Relaxed point defects in Cu2CdSnTeSe3 (Cm)

Each is one defect in a periodic cell, named by the atoms that it adds and removes. Nearby atoms may have rearranged, and its site needn't be the most stable one. Unless it was free, the lattice is the bulk crystal's, which may come from another functional.

Ni in place of one Cu atom (Cd6Cu11NiSe18Sn6Te6, charge +1, atomic moments summing to 1.8 μB), loosely relaxed in r2SCAN+rVV10:
48
Lattice="-4.1415 -8.3652 5.8175 4.1415 -8.3652 -5.8175 8.4361 -4.1826 5.8178" pbc="T T T"
Se 4.211 -12.54 -1.341
Te 4.154 -8.347 -1.29
Cu 4.248 -14.526 -0.002
Cu 4.221 -10.553 0.002
Cu 0.029 -10.358 0.016
Cu 8.388 -10.327 -0.027
Cu 0.013 -6.393 0.009
Cu 4.222 -6.152 0.009
Cu 0.002 -1.948 0.003
Ni 0.001 -14.768 0.104
Se 6.321 -14.718 1.233
Se 2.131 -14.59 1.161
Se 10.483 -14.61 1.22
Se 2.124 -10.505 1.207
Se 10.457 -10.517 1.206
Se 6.307 -10.391 1.212
Se 6.31 -6.325 1.223
Se 2.117 -6.219 1.207
Se 2.104 -2.17 1.201
Cd 2.168 -16.756 2.759
Sn 6.205 -16.76 2.818
Sn 10.433 -12.592 2.833
Sn 2.025 -12.525 2.809
Cd 6.374 -12.542 2.774
Cd 2.194 -8.356 2.779
Sn 6.22 -8.365 2.819
Cd -1.975 -4.207 2.792
Sn 2.041 -4.195 2.814
Se 4.214 -16.71 4.448
Te 4.187 -12.553 4.507
Se 8.429 -12.559 4.466
Se 0.051 -12.546 4.466
Te 0.024 -8.372 4.531
Se 4.238 -8.365 4.465
Te 8.395 -8.354 4.534
Te 4.19 -4.183 4.533
Te 8.392 -16.773 4.552
Cu 4.255 -14.749 5.811
Cu 0.069 -10.571 5.827
Cu 4.254 -10.347 5.806
Cu 4.256 -6.388 5.814
Se 6.344 -14.572 7.017
Se 6.338 -10.521 7.018
Se 2.166 -10.412 7.023
Cd 6.436 -16.699 8.607
Cd 2.22 -12.547 8.603
Sn 6.31 -12.542 8.635
Se 4.298 -12.495 10.315

Ni in place of one Cu atom (Cd6Cu11NiSe18Sn6Te6, atomic moments summing to 0.9 μB), loosely relaxed in r2SCAN+rVV10:
48
Lattice="-4.1415 -8.3652 5.8175 4.1415 -8.3652 -5.8175 8.4361 -4.1826 5.8178" pbc="T T T"
Se 4.202 -12.537 -1.341
Te 4.154 -8.363 -1.298
Cu 4.219 -14.516 0.01
Cu 4.219 -10.557 0.018
Cu 0.041 -10.395 0.005
Cu 8.421 -10.334 -0.002
Cu 0.01 -6.387 -0.006
Cu 4.214 -6.159 0
Ni 0.021 -14.79 0.067
Se 6.306 -14.706 1.229
Se 2.097 -14.559 1.177
Se 10.48 -14.591 1.223
Se 2.122 -10.53 1.23
Se 10.512 -10.52 1.2
Se 6.321 -10.4 1.213
Se 6.307 -6.344 1.205
Se 2.109 -6.225 1.201
Se 2.092 -2.153 1.194
Sn 6.227 -16.752 2.817
Cd 2.182 -16.724 2.754
Sn 2.05 -12.563 2.842
Sn 10.417 -12.551 2.827
Cd 6.385 -12.546 2.791
Cd 2.174 -8.366 2.784
Sn 6.231 -8.368 2.823
Sn 2.03 -4.189 2.803
Se 4.23 -16.726 4.448
Se 8.436 -12.577 4.488
Se 0.045 -12.542 4.47
Te 4.214 -12.532 4.545
Te -0.009 -8.355 4.522
Se 4.236 -8.355 4.464
Te 8.389 -8.336 4.538
Te 4.188 -4.171 4.516
Te 8.413 -16.815 4.554
Cu 4.264 -14.755 5.81
Cu 0.061 -10.558 5.818
Cu 4.27 -10.322 5.835
Cu 4.25 -6.372 5.816
Cu 8.426 -6.097 5.806
Se 6.365 -14.605 7.011
Se 6.358 -10.52 7.037
Se 2.159 -10.404 7.016
Cd 6.43 -16.742 8.599
Cd 2.222 -12.558 8.58
Sn 6.268 -12.572 8.628
Cd 6.447 -8.374 8.608
Se 4.257 -12.465 10.281

One Se vacancy (Cd6Cu12Se17Sn6Te6), relaxed in r2SCAN+rVV10:
47
Lattice="-4.1415 -8.3652 5.8175 -8.4361 4.1826 -5.8178 25.1553 -8.3652 0.0005" pbc="T T T"
Se 6.226 -2.153 -4.668
Se -6.295 2.049 -4.614
Cd 10.642 -4.261 -3.074
Sn 6.213 -4.193 -3.055
Cd -2.043 0.093 -3.078
Sn 14.705 -4.214 -2.973
Sn -6.445 0.01 -3.02
Sn 1.991 0.02 -2.975
Te 12.199 -8.37 -1.399
Se 16.679 -8.374 -1.417
Se 4.239 -4.174 -1.385
Te 8.404 -4.173 -1.355
Se 12.677 -4.182 -1.355
Se -0.017 -0.007 -1.354
Se -4.204 -4.179 -1.348
Te -0.022 -4.184 -1.264
Te -4.245 -0.002 -1.331
Cu 12.596 -10.52 -0.078
Cu 16.734 -6.377 -0.094
Cu 4.172 -6.188 -0.088
Cu 12.584 -6.219 -0.091
Cu 16.804 -10.319 -0.004
Cu 0.024 -6.396 0.026
Cu -4.161 -6.163 0.002
Cu -4.163 -2.201 0.013
Cu 4.243 -2.206 0.002
Cu 0.033 -1.976 0.035
Cu 8.351 -5.929 0.44
Cu 8.353 -10.809 0.481
Se 18.88 -10.555 1.198
Se 6.208 -10.401 1.25
Se 14.677 -10.406 1.164
Se 23.081 -10.411 1.224
Se -2.081 -6.329 1.217
Se 6.221 -6.321 1.245
Se -6.263 -6.152 1.204
Se 2.13 -6.225 1.196
Se 10.533 -6.21 1.238
Se 10.544 -10.526 1.253
Cd 15.224 -12.53 2.774
Sn 18.228 -12.536 2.839
Cd 2.195 -8.389 2.75
Cd 10.59 -8.362 2.808
Cd -2.218 -4.19 2.816
Sn 6.242 -8.359 2.862
Te 12.847 -12.553 4.431
Te 0.027 -8.36 4.521
